Relaxed structures from a DFT study of Cr on Ga's site at the threading mixed (a+c) dislocation in GaN (P63mc)

They can include metastable forms and reference structures, such as a clean host or a free molecule. Learned potentials proposed many of the starting structures, and made any amorphous part.

The defect in the dipole's cell (CrGa335N336, charge +3), relaxed in r2SCAN:
672
Lattice="19.2073 -19.3712 2.4399 18.9034 19.3712 -3.2153 0 0 10.3674" pbc="T T T"
N 21.714 9.219 -1.775
N 16.959 11.989 -1.83
N 23.342 12.002 -1.796
N 15.462 14.836 -1.756
N 20.177 11.984 -1.745
N 18.733 14.763 -1.638
N 21.927 14.766 -1.631
Ga 28.026 7.485 -1.527
Ga 13.682 10.14 -1.512
Ga 15.298 7.273 -1.361
Ga 26.446 10.185 -1.385
N 20.623 17.537 -1.423
N 17.436 17.564 -1.431
Ga 15.351 12.932 -1.266
Ga 24.904 7.443 -1.213
Ga 16.902 10.105 -1.249
Ga 23.3 10.169 -1.183
Ga 24.941 12.929 -1.191
Ga 26.602 4.743 -1.146
Ga 18.548 7.344 -1.131
Ga 21.752 7.396 -1.087
Ga 20.12 10.132 -1.139
Ga 18.588 12.892 -1.105
Ga 21.783 12.912 -1.083
Ga 17.171 15.69 -0.98
Ga 20.326 4.616 -0.914
Ga 23.492 4.667 -0.949
Ga 20.374 15.673 -0.926
Ga 28.582 2.115 -0.787
Ga 25.428 1.951 -0.716
Ga 19.085 18.448 -0.704
Ga 35.329 0.948 -0.633
Ga 32.192 1.207 -0.63
Ga 19.133 1.825 -0.627
Ga 22.285 1.879 -0.64
N 32.58 4.796 -0.424
Ga 24.184 -0.871 -0.341
N 7.076 4.648 -0.268
Ga 12.85 0.538 -0.127
Ga 34.162 3.762 -0.132
N 10.353 4.576 -0.095
Ga 26.165 -3.631 0.036
Ga 9.88 0.845 0.034
Ga 6.729 0.917 0.043
N 8.864 7.408 -0.037
Ga 29.375 -3.475 0.052
Ga 3.563 0.922 0.054
N 31.214 -4.352 0.244
N 29.529 4.847 0.237
N 10.534 10.229 0.152
Ga 16.792 -3.797 0.308
Ga 5.44 3.699 0.27
Ga 8.65 3.665 0.342
N 12.12 7.318 0.251
Ga 28.009 -6.372 0.414
N 13.726 4.396 0.421
N 27.967 7.499 0.411
Ga 7.209 6.472 0.47
N 13.741 10.134 0.461
Ga 11.927 3.567 0.57
N 15.336 7.261 0.611
N 26.401 10.201 0.558
N 12.207 -4.761 0.713
Ga 31.187 4.21 0.65
Ga 10.425 6.406 0.665
N 24.885 7.432 0.732
N 16.926 10.107 0.717
N 15.4 12.95 0.708
Ga 15.401 -6.581 0.82
Ga 31.266 -6.284 0.794
N 26.583 4.713 0.795
N 18.568 7.323 0.831
N 20.119 10.134 0.817
N 23.278 10.176 0.766
N 24.896 12.959 0.757
N 17.13 4.494 0.93
Ga 29.594 6.668 0.858
N 21.756 7.38 0.865
Ga 12.086 9.182 0.912
N 18.588 12.913 0.854
N 21.756 12.934 0.869
N 33.43 -1.663 0.993
N 20.359 4.58 1.045
N 23.512 4.637 1
Ga 13.676 6.271 1.042
Ga 28.014 9.309 1.042
N 17.19 15.727 0.981
N 20.345 15.708 1.028
Ga 13.778 11.946 1.145
N 7.552 -7.372 1.223
Ga 13.849 -4.051 1.174
N 25.493 1.909 1.242
N 28.697 2.045 1.16
Ga 15.305 9.131 1.223
N 19.045 18.492 1.249
Ga 12.28 -6.57 1.319
N 9.227 -4.655 1.256
Ga 33.099 -3.547 1.283
N 30.254 -0.741 1.341
N 35.327 1.01 1.329
N 32.174 1.308 1.314
N 16.013 1.634 1.35
N 19.17 1.778 1.332
N 22.334 1.842 1.317
Ga 26.492 6.565 1.297
Ga 24.877 9.268 1.331
Ga 28.174 3.884 1.381
Ga 16.961 6.382 1.416
Ga 18.526 9.186 1.42
Ga 16.976 11.952 1.388
Ga 23.348 12.002 1.439
Ga 10.694 -9.219 1.481
N 6.162 -4.597 1.49
N 27.323 -0.761 1.51
Ga 23.363 6.497 1.511
Ga 21.722 9.23 1.456
Ga 20.178 11.972 1.482
Ga 15.591 14.768 1.464
N 11.201 -1.977 1.557
N 24.236 -0.903 1.617
Ga 15.595 3.505 1.586
Ga 20.19 6.449 1.55
Ga 18.756 14.735 1.588
Ga 21.925 14.75 1.6
N 8.056 -1.84 1.68
N 14.763 -1.367 1.697
N 17.904 -1.058 1.717
N 21.08 -0.96 1.656
Ga 35.132 -0.876 1.748
Ga 18.804 3.649 1.743
Ga 25.113 3.771 1.665
Ga 9.166 -6.489 1.766
Ga 10.832 -3.814 1.839
N 4.893 -1.824 1.761
N 12.834 0.572 1.803
Ga 21.984 3.708 1.762
N 34.118 3.832 1.802
Ga 17.453 17.53 1.802
Ga 20.615 17.514 1.805
N 23.018 -3.701 1.946
N 28.972 -3.156 1.899
Ga 32.093 -0.568 1.854
N 19.873 -3.748 2.016
N 26.173 -3.647 2.002
N 3.585 0.947 2.009
N 6.752 0.947 1.997
N 9.895 0.89 1.985
Ga 23.956 0.974 2.033
Ga 27.143 1.152 1.973
N 23.062 -14.72 2.128
Ga 7.77 -3.698 2.128
Cr 28.902 -1.471 2.113
Ga 17.666 0.828 2.1
Ga 20.798 0.916 2.072
Ga 30.467 1.888 2.116
Ga 33.842 1.983 2.128
N 19.885 -14.727 2.187
N 21.629 -6.485 2.191
N 24.825 -6.443 2.189
N 16.774 -3.882 2.245
Ga 14.654 0.575 2.247
N 5.464 3.726 2.227
N 21.626 -11.98 2.27
N 24.83 -11.955 2.266
N 23.274 -9.219 2.27
Ga 4.637 -3.683 2.255
N 8.682 3.705 2.305
N 16.76 -14.677 2.367
N 18.466 -11.978 2.419
N 20.094 -9.25 2.354
N 26.503 -9.165 2.351
N 18.479 -6.539 2.364
N 28.089 -6.309 2.391
Ga 19.546 -1.883 2.434
Ga 22.694 -1.832 2.376
Ga 25.819 -1.783 2.36
Ga 12.877 -1.396 2.401
Ga 9.706 -0.997 2.383
N 7.233 6.496 2.43
Ga 19.602 -18.458 2.526
Ga 16.388 -2.036 2.526
Ga 3.349 -0.919 2.493
Ga 6.521 -0.923 2.452
N 11.961 3.599 2.529
N 31.038 3.791 2.466
N 16.941 -9.256 2.603
N 10.462 6.43 2.631
Ga 21.471 -15.684 2.724
N 15.34 -11.93 2.724
Ga 21.479 -4.622 2.689
Ga 24.627 -4.579 2.685
Ga 11.563 1.698 2.719
Ga 2.042 1.848 2.735
Ga 8.383 1.82 2.731
Ga 5.21 1.855 2.716
Ga 18.33 -15.685 2.829
N 15.346 -6.559 2.758
N 31.4 -6.32 2.796
Ga 27.862 -4.422 2.85
Ga 32.691 4.69 2.84
N 29.541 6.572 2.793
Ga 20.06 -12.921 2.935
Ga 23.223 -12.903 2.858
Ga 21.698 -10.153 2.939
Ga 24.881 -10.113 2.927
Ga 20.09 -7.412 2.946
Ga 23.24 -7.37 2.852
Ga 26.453 -7.298 2.929
Ga 18.386 -4.683 2.851
N 12.127 9.185 2.884
N 13.792 -9.233 2.991
N 13.732 -3.777 2.993
Ga 7.096 4.616 2.953
N 13.737 6.286 3.02
N 27.97 9.266 2.982
Ga 18.553 -10.166 3.106
Ga 28.088 -10.109 3.071
Ga 10.357 4.525 3.117
N 13.778 11.998 3.113
Ga 16.937 -12.893 3.158
N 12.206 -11.882 3.175
Ga 16.972 -7.436 3.222
Ga 29.7 -7.268 3.215
N 26.449 6.503 3.24
Ga 8.849 7.375 3.178
N 15.331 9.139 3.193
N 12.219 -6.52 3.258
Ga 15.32 -4.718 3.318
N 33.226 -3.543 3.258
N 28.097 3.757 3.326
N 24.855 9.243 3.276
Ga 15.42 -10.129 3.426
N 10.638 -9.195 3.421
N 16.988 6.365 3.381
N 18.54 9.182 3.38
N 21.718 9.217 3.408
Ga 10.498 10.167 3.363
N 16.988 11.968 3.351
N 20.188 11.979 3.438
N 23.347 12.001 3.388
N 15.553 14.801 3.427
N 15.539 3.513 3.526
Ga 29.654 4.81 3.487
N 20.185 6.424 3.506
N 23.337 6.461 3.46
Ga 12.081 7.275 3.461
N 18.761 14.757 3.547
Ga 13.844 -12.766 3.562
N 25.059 3.715 3.61
N 21.937 14.764 3.554
Ga 13.844 -7.432 3.654
N 9.107 -6.453 3.709
Ga 31.85 -4.728 3.706
N 35.111 -0.833 3.701
N 18.77 3.616 3.701
N 21.945 3.662 3.715
Ga 13.757 4.401 3.656
Ga 28.027 7.487 3.657
Ga 13.71 10.097 3.692
Ga 12.27 -10.081 3.847
N 10.738 -3.733 3.774
N 28.786 -1.263 3.76
N 32.111 -0.59 3.755
Ga 15.306 7.258 3.828
Ga 26.447 10.186 3.799
N 20.633 17.536 3.762
N 17.459 17.556 3.76
N 27.057 1.081 3.922
Ga 16.916 10.091 3.939
Ga 15.393 12.904 3.929
Ga 12.354 -4.716 3.959
N 17.623 0.786 4.05
N 20.753 0.863 4.026
N 23.904 0.918 3.989
N 30.324 1.385 3.972
Ga 26.606 4.744 4.038
Ga 24.905 7.444 3.971
Ga 20.126 10.129 4.046
Ga 23.302 10.169 4.001
Ga 24.944 12.93 3.993
Ga 10.712 -7.397 4.111
N 7.704 -3.65 4.073
N 33.815 2.069 4.086
Ga 17.083 4.542 4.146
Ga 18.553 7.339 4.054
Ga 21.753 7.396 4.097
Ga 18.603 12.886 4.081
Ga 21.789 12.91 4.101
N 4.586 -3.643 4.205
Ga 33.494 -1.752 4.246
N 14.618 0.546 4.179
Ga 23.491 4.673 4.237
Ga 17.204 15.679 4.22
N 22.666 -1.884 4.331
N 25.823 -1.808 4.311
N 12.827 -1.327 4.337
N 9.647 -0.945 4.342
Ga 20.327 4.615 4.27
Ga 20.386 15.671 4.26
N 19.508 -1.939 4.389
N 3.297 -0.877 4.447
N 6.462 -0.877 4.407
Ga 28.608 2.115 4.396
N 19.615 -18.425 4.482
Ga 7.578 -7.366 4.465
Ga 9.258 -4.678 4.5
N 16.393 -2.115 4.476
Ga 30.352 -0.564 4.506
Ga 22.284 1.881 4.545
Ga 25.415 1.978 4.48
Ga 19.092 18.445 4.482
N 21.466 -4.657 4.642
N 24.703 -4.588 4.646
Ga 35.342 0.954 4.553
Ga 32.204 1.23 4.591
Ga 15.987 1.707 4.574
Ga 19.135 1.823 4.558
N 21.485 -15.659 4.678
Ga 6.161 -4.61 4.727
N 11.502 1.784 4.677
N 1.987 1.888 4.689
N 5.162 1.895 4.67
N 8.343 1.87 4.687
N 18.326 -15.653 4.779
N 23.234 -12.882 4.812
N 23.245 -7.369 4.808
N 18.325 -4.74 4.796
N 28.138 -4.375 4.83
Ga 11.149 -2.066 4.791
Ga 27.237 -0.663 4.788
N 32.589 4.806 4.762
N 20.051 -12.904 4.885
N 21.691 -10.145 4.89
N 24.898 -10.1 4.885
N 20.057 -7.428 4.893
N 26.5 -7.288 4.891
Ga 8.028 -1.874 4.907
Ga 14.736 -1.285 4.935
Ga 17.881 -0.996 4.94
Ga 21.047 -0.921 4.884
Ga 24.185 -0.861 4.851
N 7.076 4.644 4.915
N 28.118 -10.104 5.036
Ga 4.872 -1.846 4.99
N 16.898 -12.876 5.1
N 18.519 -10.167 5.051
Ga 12.851 0.536 5.057
Ga 34.172 3.771 5.055
N 10.355 4.572 5.088
N 8.862 7.393 5.145
Ga 18.088 -17.515 5.241
N 16.907 -7.47 5.164
N 29.764 -7.287 5.185
Ga 19.869 -3.709 5.248
Ga 23.026 -3.669 5.175
Ga 26.279 -3.593 5.222
Ga 9.882 0.844 5.218
Ga 3.567 0.922 5.238
Ga 6.731 0.917 5.227
N 15.209 -4.809 5.255
N 10.529 10.191 5.333
Ga 19.948 -14.757 5.421
Ga 23.103 -14.747 5.356
N 15.358 -10.162 5.367
Ga 21.632 -6.46 5.422
Ga 24.822 -6.415 5.416
N 29.523 4.843 5.424
N 12.123 7.31 5.435
N 13.752 -12.854 5.501
Ga 21.66 -11.988 5.503
Ga 24.841 -11.968 5.489
Ga 23.282 -9.207 5.499
N 31.566 -4.53 5.547
Ga 16.799 -3.797 5.491
Ga 5.44 3.697 5.453
Ga 8.652 3.662 5.526
Ga 16.851 -14.718 5.61
Ga 20.122 -9.239 5.59
Ga 26.49 -9.175 5.568
N 13.771 -7.472 5.593
Ga 18.502 -6.509 5.604
Ga 28.085 -6.353 5.583
N 13.731 4.393 5.608
N 27.965 7.498 5.595
Ga 18.523 -11.99 5.658
Ga 7.206 6.465 5.654
N 13.736 10.146 5.66
N 26.4 10.201 5.742
N 12.207 -10.124 5.786
Ga 16.989 -9.263 5.845
Ga 29.858 -3.647 5.768
Ga 11.929 3.565 5.754
Ga 31.186 4.221 5.82
Ga 10.426 6.401 5.849
N 15.336 7.264 5.799
N 12.209 -4.76 5.896
N 24.887 7.429 5.916
N 16.925 10.108 5.903
N 15.385 12.942 5.89
N 24.894 12.959 5.941
Ga 15.403 -11.968 5.967
Ga 15.404 -6.579 6.003
N 26.587 4.702 5.981
Ga 29.591 6.665 6.043
N 18.569 7.324 6.016
N 20.119 10.134 6.002
N 23.278 10.175 5.95
N 18.58 12.911 6.039
N 10.648 -7.422 6.05
Ga 31.353 -6.45 6.073
N 17.13 4.495 6.116
N 21.759 7.378 6.05
Ga 12.087 9.177 6.097
N 21.753 12.933 6.053
Ga 13.85 -9.255 6.235
N 33.499 -1.714 6.192
N 30.377 -1.511 6.16
N 20.362 4.579 6.229
N 23.519 4.63 6.187
Ga 13.678 6.271 6.227
Ga 28.013 9.308 6.226
N 17.136 15.712 6.178
N 20.327 15.705 6.215
N 28.715 2.014 6.347
Ga 13.725 12.004 6.336
Ga 12.276 -11.907 6.419
N 7.554 -7.372 6.407
N 9.229 -4.654 6.439
Ga 13.852 -4.05 6.356
N 25.516 1.886 6.437
Ga 15.295 9.144 6.408
N 19.027 18.487 6.435
Ga 12.282 -6.568 6.502
Ga 33.22 -3.6 6.519
N 35.326 0.995 6.51
N 32.117 1.164 6.528
N 16.014 1.635 6.534
N 19.174 1.778 6.517
N 22.341 1.838 6.502
Ga 26.492 6.557 6.48
Ga 24.877 9.266 6.514
Ga 28.17 3.857 6.567
Ga 16.96 6.385 6.601
Ga 18.523 9.188 6.604
Ga 21.721 9.23 6.64
Ga 16.958 11.959 6.571
Ga 23.346 12.002 6.622
Ga 15.476 14.766 6.643
Ga 10.694 -9.217 6.664
N 6.166 -4.597 6.674
N 11.202 -1.976 6.741
N 27.408 -0.841 6.721
Ga 20.191 6.449 6.734
Ga 23.365 6.493 6.695
Ga 20.172 11.974 6.666
N 21.088 -0.962 6.841
N 24.251 -0.915 6.803
Ga 15.592 3.506 6.767
Ga 18.723 14.735 6.769
Ga 21.914 14.751 6.784
N 4.897 -1.824 6.945
N 8.058 -1.839 6.864
N 14.765 -1.367 6.881
N 17.908 -1.058 6.901
Ga 35.14 -0.89 6.936
Ga 18.805 3.649 6.927
Ga 21.988 3.705 6.946
Ga 25.121 3.753 6.854
Ga 9.167 -6.488 6.95
Ga 10.834 -3.813 7.023
Ga 31.983 -0.77 6.975
N 12.835 0.573 6.987
N 34.102 3.79 6.986
Ga 17.424 17.522 6.978
Ga 20.603 17.513 6.988
N 23.048 -3.704 7.129
N 18.029 -17.468 7.195
N 19.885 -3.748 7.199
N 26.277 -3.669 7.176
N 3.586 0.947 7.193
N 6.753 0.947 7.181
N 9.896 0.89 7.169
Ga 23.966 0.966 7.218
Ga 27.181 1.068 7.152
N 23.062 -14.723 7.311
Ga 7.772 -3.697 7.312
Ga 17.668 0.829 7.284
Ga 20.802 0.913 7.256
Ga 30.477 1.911 7.3
Ga 33.812 1.924 7.301
N 19.888 -14.725 7.37
N 24.825 -11.967 7.447
N 21.632 -6.485 7.373
N 24.83 -6.453 7.373
N 16.779 -3.881 7.428
Ga 4.642 -3.683 7.439
Ga 14.655 0.576 7.431
N 5.463 3.725 7.411
N 21.626 -11.98 7.454
N 20.094 -9.248 7.537
N 23.273 -9.221 7.453
N 26.488 -9.205 7.528
N 18.482 -6.537 7.547
N 28.061 -6.451 7.539
Ga 25.864 -1.786 7.526
Ga 28.982 -1.798 7.469
N 8.682 3.705 7.489
N 16.768 -14.669 7.554
N 18.468 -11.974 7.603
N 29.578 -3.75 7.645
Ga 19.551 -1.883 7.617
Ga 22.707 -1.835 7.561
Ga 12.878 -1.396 7.585
Ga 9.707 -0.997 7.567
Ga 6.523 -0.923 7.636
N 31.043 3.781 7.637
N 7.23 6.493 7.614
Ga 19.609 -18.455 7.711
Ga 16.391 -2.036 7.709
Ga 3.352 -0.919 7.678
N 11.962 3.601 7.714
N 16.942 -9.253 7.786
N 10.461 6.432 7.815
Ga 21.472 -15.684 7.908
N 15.343 -11.926 7.908
N 15.346 -6.557 7.941
Ga 21.493 -4.622 7.87
Ga 24.666 -4.581 7.855
Ga 11.564 1.699 7.903
Ga 2.041 1.847 7.92
Ga 8.384 1.821 7.915
Ga 5.21 1.854 7.9
Ga 18.335 -15.683 8.014
Ga 23.219 -12.908 8.042
Ga 23.238 -7.37 8.036
N 31.364 -6.364 8.017
Ga 18.392 -4.682 8.033
Ga 27.884 -4.595 8.028
Ga 32.695 4.677 8.021
N 29.542 6.565 7.977
Ga 20.06 -12.921 8.119
Ga 21.696 -10.153 8.122
Ga 24.87 -10.132 8.111
Ga 20.091 -7.41 8.13
Ga 26.433 -7.352 8.114
Ga 7.096 4.615 8.137
N 12.113 9.196 8.069
N 13.791 -9.233 8.175
N 13.734 -3.776 8.176
N 13.732 6.293 8.204
N 27.969 9.264 8.165
Ga 16.939 -12.888 8.343
Ga 18.553 -10.164 8.29
Ga 28.081 -10.129 8.255
Ga 10.357 4.527 8.3
N 13.71 12.069 8.305
N 12.205 -11.882 8.36
Ga 16.974 -7.434 8.406
Ga 29.677 -7.315 8.404
N 12.219 -6.519 8.442
N 26.448 6.501 8.423
Ga 8.848 7.375 8.363
N 15.311 9.164 8.377
Ga 15.322 -4.717 8.501
N 33.109 -3.582 8.459
N 28.093 3.749 8.511
N 24.853 9.243 8.46
Ga 10.487 10.184 8.546
Ga 15.421 -10.126 8.61
N 10.637 -9.195 8.605
Ga 31.354 -4.487 8.645
N 16.981 6.374 8.565
N 23.337 6.458 8.644
Ga 12.078 7.284 8.644
N 18.53 9.191 8.564
Ga 13.846 -12.759 8.747
N 15.536 3.517 8.708
Ga 29.652 4.805 8.671
N 20.182 6.426 8.69
Ga 13.844 -7.431 8.837
N 25.063 3.7 8.797
Ga 13.754 4.405 8.838
N 9.106 -6.453 8.893
N 35.073 -0.842 8.889
N 32.015 -0.637 8.925
N 18.767 3.619 8.885
N 21.944 3.66 8.899
Ga 12.269 -10.08 9.031
N 10.738 -3.732 8.958
Ga 12.355 -4.715 9.143
N 27.078 1.022 9.101
N 30.28 1.359 9.129
N 17.621 0.787 9.233
N 20.751 0.863 9.209
N 23.903 0.91 9.172
Ga 10.712 -7.397 9.295
N 7.701 -3.65 9.257
N 33.802 2.052 9.252
Ga 17.079 4.547 9.327
N 4.58 -3.644 9.39
Ga 33.434 -1.772 9.389
N 28.89 -1.7 9.387
N 14.617 0.547 9.363
N 22.653 -1.887 9.515
N 25.799 -1.836 9.486
N 12.825 -1.326 9.521
N 9.645 -0.945 9.526
Ga 7.577 -7.366 9.649
N 19.501 -1.939 9.572
N 3.289 -0.878 9.632
N 6.459 -0.876 9.591
N 19.615 -18.426 9.667
Ga 9.257 -4.678 9.684
N 16.389 -2.115 9.659
Ga 30.28 -0.524 9.74
N 21.438 -4.664 9.822
N 24.623 -4.613 9.813
Ga 15.985 1.71 9.756
N 21.482 -15.661 9.862
Ga 6.157 -4.61 9.911
Ga 27.28 -0.745 9.911
N 11.5 1.785 9.861
N 1.982 1.887 9.873
N 5.16 1.896 9.855
N 8.341 1.871 9.871
N 18.322 -15.659 9.963
N 23.229 -12.888 9.997
N 23.222 -7.384 9.991
N 18.313 -4.743 9.978
N 27.838 -4.564 9.967
Ga 11.148 -2.065 9.975
N 20.046 -12.908 10.069
N 21.683 -10.152 10.073
N 24.883 -10.117 10.07
N 20.046 -7.434 10.077
N 26.45 -7.337 10.083
Ga 8.026 -1.874 10.091
Ga 14.733 -1.284 10.119
Ga 17.876 -0.996 10.123
Ga 21.041 -0.921 10.066
N 18.512 -10.173 10.236
N 28.109 -10.108 10.222
Ga 4.867 -1.846 10.173
N 16.891 -12.891 10.286
N 16.902 -7.474 10.348
Ga 18.082 -17.521 10.425
N 29.701 -7.28 10.379
N 15.203 -4.81 10.439
Ga 19.853 -3.71 10.432
Ga 22.988 -3.675 10.355
Ga 23.1 -14.75 10.541
Ga 19.943 -14.761 10.605
N 15.355 -10.167 10.551
Ga 21.619 -6.464 10.606
Ga 24.793 -6.431 10.596
N 13.751 -12.864 10.685
Ga 21.655 -11.993 10.687
Ga 24.836 -11.977 10.675
Ga 23.273 -9.217 10.682
Ga 16.838 -14.737 10.791
Ga 18.517 -11.998 10.841
Ga 20.116 -9.244 10.774
Ga 26.472 -9.193 10.754
N 13.768 -7.474 10.777
Ga 18.495 -6.511 10.788
N 12.206 -10.129 10.969
Ga 16.985 -9.267 11.029
Ga 15.4 -11.973 11.152
N 10.646 -7.424 11.234
Ga 13.848 -9.257 11.419
Ga 12.276 -11.912 11.602
N 18.02 -17.473 12.379
